Relaxed surfaces of AgCs15Pd8I16Cl32 (Imm2)

Miller indices refer to the conventional cell with roughly a = 16.4 Å, b = 15.9 Å, c = 17.9 Å. A slab's termination, or an adsorbate's site, needn't be the most stable one. Unless it was free, the lattice is the bulk crystal's, which may come from another functional.

A (101) slab (1 Ag, 32 Cl, 15 Cs, 16 I and 8 Pd atoms), relaxed in r2SCAN with the first 36 atoms held:
72
Lattice="14.6692 0 0 -5.7716 13.4861 0 0 0 30.5857" pbc="T T F"
Pd 3.456 7.398 12.263
Cl 0.758 1.465 13.296
Cl 7.849 12.213 13.296
Cl 8.129 1.354 13.371
Cl 10.851 5.48 13.371
Cl -2.041 8.223 13.417
Cl 0.535 12.127 13.417
Cl 3.498 5.41 13.45
Cl 5.3 8.141 13.45
Cs -0.18 4.922 13.718
Cs 7.185 4.938 13.713
Cs 4.302 11.714 13.718
Cs -3.246 11.82 13.949
I 11.736 1.935 14.186
I 4.425 1.87 14.287
I 8.92 8.682 14.287
I 1.638 8.598 14.377
I 10.006 3.076 16.125
I 2.679 2.952 16.208
I 7.237 9.862 16.208
I -0.089 9.737 16.31
Cs 7.311 0.016 16.745
Cs 11.76 6.759 16.745
Cs 4.446 6.745 16.782
Cl -1.026 3.214 17.045
Cl 5.54 13.165 17.045
Cl 6.316 3.551 17.061
Cl 0.691 6.058 17.12
Cl 8.118 6.282 17.061
Cl 3.6 10.468 17.12
Cl -3.785 10.21 17.186
Cl -1.978 12.948 17.186
Ag 13.791 0.58 17.762
Pd 0.76 4.043 18.266
Pd 8.143 4.306 18.268
Pd 5.48 11.196 18.266
I -0.592 5.328 7.996
I 3.767 11.934 7.996
I -2.234 6.381 9.958
I 2.152 13.029 9.958
Cs 10.055 3.044 10.766
Cs 2.671 3.061 10.846
Cs 7.135 9.826 10.846
Cs -0.077 9.729 10.86
Cl 6.24 2.644 11.03
Cl -1.116 2.732 10.976
Cl 1.67 6.589 11.028
Cl 8.922 6.709 11.03
Cl 3.497 9.358 11.028
Cl 5.947 13.437 10.976
Cl -3.92 9.516 11.064
Cl -1.393 13.346 11.064
Pd 6.266 0.619 12.194
Pd 13.508 0.766 12.206
Pd 10.794 7.482 12.194
Pd -1.94 10.958 18.386
Cl 0.726 2.02 19.421
Cl 7.326 12.024 19.421
Cl 8.124 2.292 19.463
Cl 9.986 5.116 19.463
Cl -1.91 8.923 19.537
Cl -0.057 11.731 19.537
Cl 2.469 4.902 19.563
Cs 1.66 8.583 19.627
Cl 5.362 9.288 19.563
Cs 4.328 1.893 19.675
Cs 8.86 8.763 19.675
Cs 11.524 2.075 19.842
I 6.39 5.462 20.352
I -3.551 12.021 20.651
I 4.739 6.551 22.31
I -5.141 13.07 22.666

A (010) slab (2 Ag, 64 Cl, 30 Cs, 32 I and 16 Pd atoms), relaxed in r2SCAN with the first 92 atoms held:
144
Lattice="16.7243 0 0 0 17.8886 0 0 0 35.6729" pbc="T T F"
I 4.294 0.797 13.797
I 12.431 0.797 13.797
Ag 0 1.441 13.797
I 4.292 3.634 13.797
I 12.432 3.634 13.797
Cs 8.362 4.456 13.797
Cs 0 4.858 13.797
Pd 4.252 6.729 13.797
Pd 12.472 6.729 13.797
Cs 8.362 8.95 13.797
Cs 0 9.061 13.797
I 4.308 9.765 13.797
I 12.416 9.765 13.797
I 4.307 12.596 13.797
I 12.417 12.596 13.797
Cs 8.362 13.404 13.797
Cs 0 13.746 13.797
Pd 4.294 15.646 13.797
Pd 12.431 15.646 13.797
Cs 8.362 17.878 13.797
Cl 2.608 6.741 15.433
Cl 5.891 6.715 15.433
Cl 10.834 6.715 15.433
Cl 14.116 6.741 15.433
Cl 2.663 15.638 15.437
Cl 5.933 15.644 15.439
Cl 10.792 15.644 15.439
Cl 14.062 15.638 15.437
Cl 1.598 2.101 15.915
Cl 15.126 2.101 15.915
Cl 1.651 11.201 16.136
Cl 15.073 11.201 16.136
Cl 6.726 2.205 16.268
Cl 9.998 2.205 16.268
Cl 6.727 11.194 16.439
Cl 9.997 11.194 16.439
Pd 0 2.179 17.59
I 0 17.054 17.737
Cs 4.189 0 17.807
Cs 12.535 0 17.807
Cs 4.225 4.47 17.836
Cs 12.5 4.47 17.836
I 0 5.313 17.758
I 0 8.148 17.753
Pd 0 11.153 17.764
Cs 4.137 13.415 17.836
Cs 12.587 13.415 17.836
I 0 14.242 17.795
Pd 8.362 2.209 17.909
I 8.362 5.297 17.878
I 8.362 8.109 17.936
Cs 4.173 8.944 17.866
Cs 12.551 8.944 17.866
I 8.362 14.258 17.915
I 8.362 17.093 17.92
Pd 8.362 11.123 18.083
Cl 1.635 2.249 19.234
Cl 15.09 2.249 19.234
Cl 1.636 11.15 19.405
Cl 15.089 11.15 19.405
Cl 6.711 2.256 19.537
Cl 10.013 2.256 19.537
Cl 6.764 11.045 19.758
Cl 9.96 11.045 19.758
Cl 2.429 6.699 20.233
Cl 5.699 6.694 20.235
Cl 11.025 6.694 20.235
Cl 14.295 6.699 20.233
Cl 2.471 15.659 20.239
Cl 5.754 15.685 20.24
Cl 10.97 15.685 20.24
Cl 14.253 15.659 20.239
Cs 0 0.005 21.876
Cs 8.362 0.117 21.876
I 4.054 0.82 21.876
I 12.671 0.82 21.876
I 4.055 3.651 21.876
I 12.669 3.651 21.876
Cs 0 4.46 21.876
Cs 8.362 4.802 21.876
Pd 4.068 6.702 21.876
Pd 12.656 6.702 21.876
Cs 0 8.934 21.876
I 4.069 9.741 21.876
I 12.656 9.741 21.876
Ag 8.362 10.385 21.876
I 4.07 12.579 21.876
I 12.655 12.579 21.876
Cs 0 13.401 21.876
Cs 8.362 13.803 21.876
Pd 4.11 15.673 21.876
Pd 12.614 15.673 21.876
Cl 1.628 11.192 8.319
Cl 15.096 11.192 8.319
Cl 1.626 2.285 8.44
Cl 15.099 2.285 8.44
I 0 8.07 9.252
I 0 17.039 9.415
I 0 5.363 9.487
I 0 14.179 9.551
Cs 3.664 0.241 10.03
Cs 13.06 0.241 10.03
Pd 0 11.305 9.958
Cs 3.734 13.135 9.977
Cs 12.991 13.135 9.977
Pd 0 2.198 10.072
Cl 1.601 11.311 11.647
Cl 15.123 11.311 11.647
Cl 1.583 2.142 11.781
Cl 15.142 2.142 11.781
Cl 5.963 15.649 12.108
Cl 10.761 15.649 12.108
Cl 5.96 6.711 12.21
Cl 10.765 6.711 12.21
Cl 2.611 6.753 12.196
Cl 14.114 6.753 12.196
Cl 2.638 15.627 12.171
Cl 14.086 15.627 12.171
Cl 5.724 6.683 23.502
Cl 11 6.683 23.502
Cl 2.403 15.656 23.462
Cl 5.751 15.697 23.477
Cl 10.973 15.697 23.477
Cl 14.322 15.656 23.462
Cl 2.399 6.705 23.565
Cl 14.325 6.705 23.565
Cl 6.779 11.086 23.892
Cl 9.945 11.086 23.892
Cl 6.761 2.367 24.026
Cl 9.963 2.367 24.026
Cs 4.698 9.185 25.643
Cs 12.027 9.185 25.643
Pd 8.362 11.142 25.601
Pd 8.362 2.36 25.715
Cs 4.628 4.19 25.696
Cs 12.096 4.19 25.696
I 8.362 5.235 26.122
I 8.362 14.308 26.186
I 8.362 8.094 26.258
I 8.362 17.014 26.421
Cl 6.737 11.229 27.233
Cl 9.988 11.229 27.233
Cl 6.734 2.248 27.354
Cl 9.99 2.248 27.354

A (101) slab (1 Ag, 32 Cl, 15 Cs, 16 I and 8 Pd atoms), relaxed in r2SCAN with the first 23 atoms held:
72
Lattice="14.6692 0 0 -5.7716 13.4861 0 0 0 28.1131" pbc="T T F"
I 4.425 1.87 11.815
I 8.92 8.682 11.815
I 1.638 8.598 11.905
I 2.679 2.952 13.735
I 10.006 3.076 13.652
I 7.237 9.862 13.735
I -0.089 9.737 13.837
Cs 7.311 0.016 14.272
Cs 4.446 6.745 14.309
Cs 11.76 6.759 14.272
Cl -1.026 3.214 14.573
Cl 6.316 3.551 14.588
Cl 0.691 6.058 14.648
Cl 8.118 6.282 14.588
Cl 3.6 10.468 14.648
Cl 5.54 13.165 14.573
Cl -3.785 10.21 14.714
Cl -1.978 12.948 14.714
Ag 13.791 0.58 15.29
Pd 0.76 4.043 15.793
Pd 8.143 4.306 15.795
Pd 5.48 11.196 15.793
Pd -1.957 10.969 15.91
Cl -1.146 2.773 8.422
Cs 2.726 3.042 8.431
Cs 9.995 3.084 8.411
Cs 7.174 9.783 8.431
Cl 5.897 13.449 8.422
Cl 6.243 2.671 8.507
Cl 8.899 6.696 8.507
Cs -0.2 9.81 8.548
Cl 1.537 6.658 8.568
Cl -3.937 9.509 8.566
Cl 3.382 9.453 8.568
Cl -1.393 13.364 8.566
Pd 13.479 0.786 9.646
Pd 6.196 0.704 9.766
Pd 3.353 7.466 9.788
Pd 10.688 7.512 9.766
Cl 0.713 1.467 10.763
Cl 7.829 12.253 10.763
Cl 8.099 1.405 10.877
Cl 3.473 5.447 10.914
Cl 10.793 5.488 10.877
Cl 5.256 8.15 10.914
Cl -2.114 8.196 10.953
Cl 0.531 12.205 10.953
Cs -0.179 4.911 11.292
Cs 7.176 4.944 11.3
Cs 4.312 11.718 11.292
Cs -3.244 11.819 11.532
I 11.766 1.916 11.694
Cl 0.8 1.977 16.878
Cl 7.395 11.973 16.878
Cl 8.131 2.306 16.978
Cl 2.58 4.847 16.982
Cl 9.977 5.104 16.978
Cl 5.457 9.207 16.982
Cl -1.93 8.947 17.066
Cl -0.087 11.74 17.066
Cs 4.438 1.822 17.26
Cs 1.608 8.618 17.274
Cs 8.969 8.69 17.26
Cs 11.522 2.076 17.571
I 6.391 5.462 17.905
I -0.798 5.258 18.054
I 3.75 12.151 18.054
I -3.565 12.03 18.213
I 4.718 6.566 19.827
I -2.496 6.157 20.04
I 2.255 13.358 20.04
I -5.192 13.104 20.174

A (011) slab (1 Ag, 32 Cl, 15 Cs, 16 I and 8 Pd atoms), relaxed in r2SCAN with the first 33 atoms held:
72
Lattice="14.6692 0 0 5.1356 13.7409 0 0 0 30.312" pbc="T T F"
Cl 12.036 0.164 13.324
Cl 4.367 11.217 13.324
Cl 4.663 0.278 13.393
Cl 1.893 4.27 13.393
Cl 14.701 6.959 13.388
Cl 11.665 11.334 13.388
Cl 9.371 4.557 13.516
Cl 7.549 7.183 13.516
Cs 1.011 0.702 13.672
Cs 8.365 0.662 13.678
Cs 3.549 7.604 13.678
I 12.869 3.703 14.213
I 15.333 10.638 14.202
I 7.974 10.758 14.213
I 5.486 3.806 14.301
Ag 10.029 6.958 14.645
I 13.586 9.426 16.043
I 11.138 2.503 16.115
I 6.244 9.557 16.115
I 3.76 2.609 16.205
Cs 15.504 5.658 16.655
Cl 11.704 6.175 16.659
Cl 9.882 8.801 16.659
Cs 10.728 12.542 16.655
Cs 18.092 12.553 16.666
Cs 7.945 5.512 16.936
Cl 7.383 1.948 16.984
Cl 14.758 2.052 16.991
Cl 4.41 6.234 16.984
Cl 17.223 8.942 16.966
Cl 14.405 13.003 16.966
Cl 7.089 13.105 16.991
Pd 11.668 8.095 17.955
I 0.631 0.438 7.991
I 10.721 7.438 8.125
I 18.796 13.041 9.912
I 9.083 6.302 10.033
Cs 11.251 2.637 10.781
Cs 6.409 9.616 10.781
Cs 3.826 2.655 10.879
Cl 14.76 2.977 11.019
Cl 12.858 5.688 11.022
Cl 17.169 9.877 10.987
Cl 9.829 10.053 11.022
Cl 15.263 12.625 10.987
Cl 7.956 12.783 11.019
Cs 13.35 9.262 11.074
Cl 7.488 3.161 11.179
Cl 5.583 5.907 11.179
Pd 17.163 11.908 12.127
Pd 14.644 4.929 12.27
Pd 7.488 5.195 12.32
Pd 9.744 11.991 12.27
Pd 1.97 1.367 18.149
Pd 9.22 1.221 18.218
Pd 4.372 8.209 18.218
Cl 13.392 7.27 19.259
Cl 11.499 9.999 19.259
Cl 11.096 0.483 19.389
Cl 3.733 0.554 19.416
Cl 9.173 3.23 19.418
Cl 1.826 3.302 19.416
Cl 6.236 7.461 19.418
Cl 4.337 10.224 19.389
Cs 12.759 3.688 19.487
Cs 15.06 10.449 19.515
Cs 7.921 10.66 19.487
Cs 5.264 3.652 19.676
I 7.531 0.013 20.296
I 2.649 7.05 20.296
I 15.633 5.93 22.214
I 11.028 12.567 22.214

A (100) slab (2 Ag, 64 Cl, 30 Cs, 32 I and 16 Pd atoms), relaxed in r2SCAN with the first 68 atoms held:
144
Lattice="16.1568 0 0 0 17.8886 0 0 0 32.3257" pbc="T T F"
Cl 2.339 6.688 12.472
Cl 5.607 6.739 12.487
Cl 10.55 6.739 12.487
Cl 13.818 6.688 12.472
Cl 5.437 15.639 12.488
Cl 10.72 15.639 12.488
Cl 2.118 15.788 12.525
Cl 14.039 15.788 12.525
I 3.939 0.835 14.123
I 12.217 0.835 14.123
I 3.998 3.647 14.123
I 12.159 3.647 14.123
Cs 0 4.142 14.123
Cs 8.078 4.488 14.123
Pd 3.967 6.736 14.123
Pd 12.19 6.736 14.123
Cs 0 8.828 14.123
Cs 8.078 8.955 14.123
I 3.956 9.74 14.123
I 12.201 9.74 14.123
I 3.961 12.575 14.123
I 12.196 12.575 14.123
Cs 0 13.03 14.123
Cs 8.078 13.429 14.123
Pd 3.793 15.71 14.123
Pd 12.364 15.71 14.123
Ag 0 16.448 14.123
Cs 8.078 17.883 14.123
Cl 2.118 15.788 15.721
Cl 14.039 15.788 15.721
Cl 2.339 6.688 15.774
Cl 5.607 6.739 15.758
Cl 10.55 6.739 15.758
Cl 13.818 6.688 15.774
Cl 5.437 15.639 15.757
Cl 10.72 15.639 15.757
Cl 6.442 2.229 16.594
Cl 9.715 2.229 16.594
Cl 6.436 11.189 16.552
Cl 9.721 11.189 16.552
Cl 1.636 11.148 16.731
Cl 14.521 11.148 16.731
Cl 1.64 2.25 16.785
Cl 14.517 2.25 16.785
Pd 8.078 2.215 18.233
I 8.078 5.31 18.192
I 8.078 8.148 18.191
Pd 8.078 11.187 18.191
I 8.078 14.237 18.178
I 8.078 17.068 18.176
Cs 4.01 0 18.312
Cs 12.147 0 18.312
Cs 4.039 4.474 18.26
Cs 12.118 4.474 18.26
Cs 4.069 8.945 18.296
Cs 12.088 8.945 18.296
Cs 4.039 13.418 18.347
Cs 12.118 13.418 18.347
Pd 0 2.243 18.416
I 0 5.293 18.43
I 0 8.124 18.431
Pd 0 11.16 18.375
I 0 14.254 18.415
I 0 17.092 18.416
Cl 6.438 11.195 19.822
Cl 9.719 11.195 19.822
Cl 6.443 2.204 19.877
Cl 9.714 2.204 19.877
Cl 1.685 2.326 8.348
Cl 14.472 2.326 8.348
Cl 1.677 11.242 8.404
Cl 14.48 11.242 8.404
Cl 6.408 2.318 8.517
Cl 9.749 2.318 8.517
Cl 6.401 11.277 8.512
Cl 9.756 11.277 8.512
I 0 14.456 9.182
I 0 5.451 9.27
I 8.078 5.519 9.306
I 0 17.247 9.528
I 0 8.236 9.605
I 8.078 14.427 9.616
I 8.078 8.29 9.686
Pd 0 2.233 9.944
I 8.078 17.237 9.867
Pd 0 11.126 9.998
Cs 3.993 0.171 10.12
Cs 12.163 0.171 10.12
Pd 8.078 2.224 10.122
Cs 4.039 9.058 10.119
Cs 12.118 9.058 10.119
Pd 8.078 11.184 10.111
Cs 3.979 13.317 10.145
Cs 12.178 13.317 10.145
Cs 3.994 4.394 10.155
Cs 12.162 4.394 10.155
Cl 1.626 2.229 11.598
Cl 14.531 2.229 11.598
Cl 1.625 11.1 11.657
Cl 14.531 11.1 11.657
Cl 6.447 2.244 11.773
Cl 9.71 2.244 11.773
Cl 6.444 11.172 11.762
Cl 9.713 11.172 11.762
Cl 1.643 11.164 20.023
Cl 14.514 11.164 20.023
Cl 1.646 2.238 20.065
Cl 14.51 2.238 20.065
Cl 5.722 15.588 20.67
Cl 10.435 15.588 20.67
Cl 2.65 6.696 20.766
Cl 13.507 6.696 20.766
Cl 5.944 6.953 20.809
Cl 10.213 6.953 20.809
Cl 2.471 15.66 20.751
Cl 13.685 15.66 20.751
Cs 8.078 17.645 22.204
Cs 8.078 4.206 22.251
Cs 0 4.583 22.293
Cs 0 8.765 22.329
Cs 8.078 13.233 22.283
Cs 0 13.518 22.275
Cs 0 17.728 22.325
Pd 4.287 6.763 22.416
Pd 11.869 6.763 22.416
Pd 4.142 15.648 22.367
Pd 12.014 15.648 22.367
Ag 8.078 7.517 22.506
I 4.107 0.631 22.689
I 12.05 0.631 22.689
I 3.982 9.673 22.87
I 12.175 9.673 22.87
I 4.006 3.448 22.985
I 12.151 3.448 22.985
I 3.646 12.396 23.351
I 12.511 12.396 23.351
Cl 5.848 15.534 23.928
Cl 10.308 15.534 23.928
Cl 2.608 6.527 23.998
Cl 13.549 6.527 23.998
Cl 6.007 6.78 23.989
Cl 10.149 6.78 23.989
Cl 2.503 15.535 24.006
Cl 13.654 15.535 24.006
